Relaxed crystal structures

Li3Fe2(P2O7)2 (P1), relaxed in HSE06:
{"group": "P1", "cell": {"a": 4.95, "b": 8.222, "c": 7.013, "alpha": 89.79, "beta": 109.13, "gamma": 89.14}, "sites": [["Li", "1a", 0.82, 0.386, 0.817], ["Li", "1a", 0.1647, 0.8889, 0.1256], ["Li", "1a", 0.7095, 0.0782, 0.3784], ["Fe", "1a", 0.1897, 0.2551, 0.2012], ["Fe", "1a", 0.7755, 0.7332, 0.7484], ["P", "1a", 0.7697, 0.455, 0.3955], ["P", "1a", 0.1975, 0.945, 0.5628], ["P", "1a", 0.5957, 0.0574, 0.9493], ["P", "1a", 0.3896, 0.56, -0.002], ["O", "1a", 0.4377, 0.0536, 0.1031], ["O", "1a", 0.6088, 0.566, 0.8886], ["O", "1a", 0.7873, 0.2011, -0.0294], ["O", "1a", 0.1844, 0.7067, 0.9498], ["O", "1a", 0.2341, 0.401, -0.0309], ["O", "1a", 0.7595, 0.8977, 0.9557], ["O", "1a", 0.5604, 0.5792, 0.234], ["O", "1a", 0.3608, 0.0736, 0.7299], ["O", "1a", 0.6103, 0.2995, 0.4033], ["O", "1a", 0.3914, 0.8, 0.5744], ["O", "1a", 0.0311, 0.4243, 0.3375], ["O", "1a", 0.9158, 0.9073, 0.5959], ["O", "1a", 0.1223, 0.0356, 0.3623], ["O", "1a", 0.8332, 0.5456, 0.5945]]}

Li2FeP4O12 (C2), relaxed in HSE06:
{"group": "C2", "cell": {"a": 9.982, "b": 9.152, "c": 4.955, "beta": 110.5}, "sites": [["Li", "2b", 0, 0.095, 0.5], ["Li", "2a", 0, 0.2036, 0], ["Fe", "2a", 0, 0.8596, 0], ["P", "4c", 0.285, 0.0752, 0.0146], ["P", "4c", 0.2937, 0.895, 0.5199], ["O", "4c", 0.125, 0.0623, 0.9056], ["O", "4c", 0.1341, 0.8988, 0.404], ["O", "4c", 0.3482, 0.2229, 0.0712], ["O", "4c", 0.3743, 0.7561, 0.6038], ["O", "4c", 0.348, -0.0021, 0.7969], ["O", "4c", 0.3513, 0.977, 0.2966]]}

Li2FeP4O12 (Pnma), relaxed in HSE06:
{"group": "Pnma", "cell": {"a": 9.428, "b": 9.289, "c": 10.313}, "sites": [["Li", "8d", 0.0067, 0.0967, 0.1931], ["Fe", "4c", 0.0075, 0.25, 0.7945], ["P", "4c", 0.2278, 0.25, 0.5245], ["P", "4c", 0.2951, 0.25, 0.1072], ["P", "8d", 0.2155, 0.5364, 0.3911], ["O", "4c", 0.1332, 0.25, 0.6384], ["O", "4c", 0.1403, 0.25, 0.1331], ["O", "4c", 0.3841, 0.25, 0.5442], ["O", "4c", 0.396, 0.25, 0.2177], ["O", "8d", 0.1164, 0.5678, 0.282], ["O", "8d", 0.1293, 0.0587, 0.8714], ["O", "8d", 0.1623, 0.6165, 0.5184], ["O", "8d", 0.1827, 0.1242, 0.4293]]}

Li2FeP4O12 (Pmna), relaxed in HSE06:
{"group": "Pmna", "cell": {"a": 9.067, "b": 5.472, "c": 9.335}, "sites": [["Li", "4e", 0.3428, 0, 0], ["Fe", "2a", 0, 0, 0], ["P", "4h", 0, 0.6417, 0.28], ["P", "4g", 0.25, 0.2863, 0.25], ["O", "4h", 0, 0.7, 0.1251], ["O", "4h", 0, 0.8419, 0.3876], ["O", "8i", 0.1889, 0.1458, 0.1269], ["O", "8i", 0.1342, 0.4675, 0.3199]]}

Li2FeP4O12 (Pnna), relaxed in HSE06:
{"group": "Pnna", "cell": {"a": 9.391, "b": 10.81, "c": 9.102}, "sites": [["Li", "4c", 0.25, 0, 0.448], ["Li", "4c", 0.25, 0, 0.7577], ["Fe", "4c", 0.25, 0, 0.1031], ["P", "8e", 0.9698, 0.18, 0.1055], ["P", "8e", -0.0022, 0.1427, 0.6453], ["O", "8e", 0.1244, 0.1532, 0.1039], ["O", "8e", 0.8666, 0.0764, 0.0864], ["O", "8e", 0.1269, 0.0717, 0.6028], ["O", "8e", 0.8753, 0.0741, 0.7096], ["O", "4d", 0.9221, 0.25, 0.25], ["O", "4d", 0.5537, 0.25, 0.25], ["O", "8e", 0.9316, 0.2845, 0.9894]]}

Li2FeP4O12 (Pc), relaxed in HSE06:
{"group": "Pc", "cell": {"a": 10.97, "b": 9.386, "c": 8.948, "beta": 90.1}, "sites": [["Li", "2a", 0.003, 0.755, 0.346], ["Li", "2a", 1.0026, 0.7458, 0.6539], ["Li", "2a", 0.5056, 0.7488, 0.3484], ["Li", "2a", 0.4999, 0.7517, 0.6559], ["Fe", "2a", 0.0026, 0.7494, -0.0005], ["Fe", "2a", 0.5026, 0.7493, -0.0009], ["P", "2a", 0.1479, 0.998, 0.7687], ["P", "2a", 0.3231, 0.0264, 0.0178], ["P", "2a", 0.6481, 1.0006, 0.7711], ["P", "2a", 0.8232, 0.026, 0.021], ["P", "2a", 0.3577, 0.4984, 0.2326], ["P", "2a", 0.1825, 0.4728, 0.9837], ["P", "2a", 0.8574, 0.4944, 0.7732], ["P", "2a", 0.6824, 0.4734, 0.0224], ["O", "2a", 0.078, 0.8664, 0.8051], ["O", "2a", 0.0817, 0.8817, 0.1967], ["O", "2a", 0.4169, 0.1389, 0.9981], ["O", "2a", 0.3571, 0.1252, 0.4982], ["O", "2a", 0.2077, 0.9375, 0.4159], ["O", "2a", 0.2658, 0.0508, 0.1787], ["O", "2a", 0.5757, 0.8703, 0.8052], ["O", "2a", 0.5846, 0.8773, 0.1987], ["O", "2a", 0.9169, 0.1387, 1.0017], ["O", "2a", 0.8572, 0.1253, 0.4993], ["O", "2a", 0.7072, 0.9375, 0.42], ["O", "2a", 0.7664, 0.0491, 0.1824], ["O", "2a", 0.4295, 0.6292, 0.1977], ["O", "2a", 0.4219, 0.6231, 0.8047], ["O", "2a", 0.0895, 0.3588, -0.0007], ["O", "2a", 0.1473, 0.3769, 0.5106], ["O", "2a", 0.2987, 0.5646, 0.584], ["O", "2a", 0.2393, 0.4536, 0.8217], ["O", "2a", 0.9315, 0.6237, 0.8064], ["O", "2a", 0.9194, 0.629, 0.2015], ["O", "2a", 0.5889, 0.36, 1.0062], ["O", "2a", 0.648, 0.376, 0.4962], ["O", "2a", 0.7982, 0.5655, 0.4227], ["O", "2a", 0.7393, 0.455, 0.1845]]}

Li2FeP4O12 (Pc), relaxed in r2SCAN+U:
{"group": "Pc", "cell": {"a": 10.858, "b": 9.376, "c": 8.904, "beta": 90.15}, "sites": [["Li", "2a", 0.003, 0.7557, 0.346], ["Li", "2a", 0.0004, 0.7455, 0.6543], ["Li", "2a", 0.5058, 0.7485, 0.3483], ["Li", "2a", 0.4975, 0.7516, 0.6561], ["Fe", "2a", 0.0014, 0.7495, 0.0016], ["Fe", "2a", 0.5016, 0.7496, -0.0003], ["P", "2a", 0.1457, 0.9978, 0.7691], ["P", "2a", 0.3218, 0.0258, 0.0184], ["P", "2a", 0.6457, 0.0009, 0.7712], ["P", "2a", 0.8217, 0.0254, 0.0213], ["P", "2a", 0.3576, 0.498, 0.2322], ["P", "2a", 0.1816, 0.4735, 0.9832], ["P", "2a", 0.8575, 0.4929, 0.7754], ["P", "2a", 0.6816, 0.4744, 0.0242], ["O", "2a", 0.0746, 0.8666, 0.8067], ["O", "2a", 0.0797, 0.8824, 0.1934], ["O", "2a", 0.4189, 0.1359, 0.9967], ["O", "2a", 0.3514, 0.1275, 0.4986], ["O", "2a", 0.2045, 0.9343, 0.4171], ["O", "2a", 0.266, 0.0533, 0.1813], ["O", "2a", 0.5721, 0.8708, 0.8063], ["O", "2a", 0.5825, 0.8775, 0.1951], ["O", "2a", 0.9186, 0.1358, 0.0006], ["O", "2a", 0.8514, 0.1275, 0.4988], ["O", "2a", 0.7038, 0.934, 0.421], ["O", "2a", 0.7665, 0.051, 0.1848], ["O", "2a", 0.4308, 0.6286, 0.1964], ["O", "2a", 0.4215, 0.623, 0.8079], ["O", "2a", 0.0854, 0.3616, -0.0001], ["O", "2a", 0.1506, 0.3748, 0.5115], ["O", "2a", 0.2997, 0.5681, 0.5825], ["O", "2a", 0.2367, 0.4521, 0.819], ["O", "2a", 0.9328, 0.6223, 0.8089], ["O", "2a", 0.919, 0.6301, 0.2003], ["O", "2a", 0.5851, 0.3628, 0.007], ["O", "2a", 0.6513, 0.3737, 0.4957], ["O", "2a", 0.7995, 0.5692, 0.4263], ["O", "2a", 0.7366, 0.455, 0.189]]}
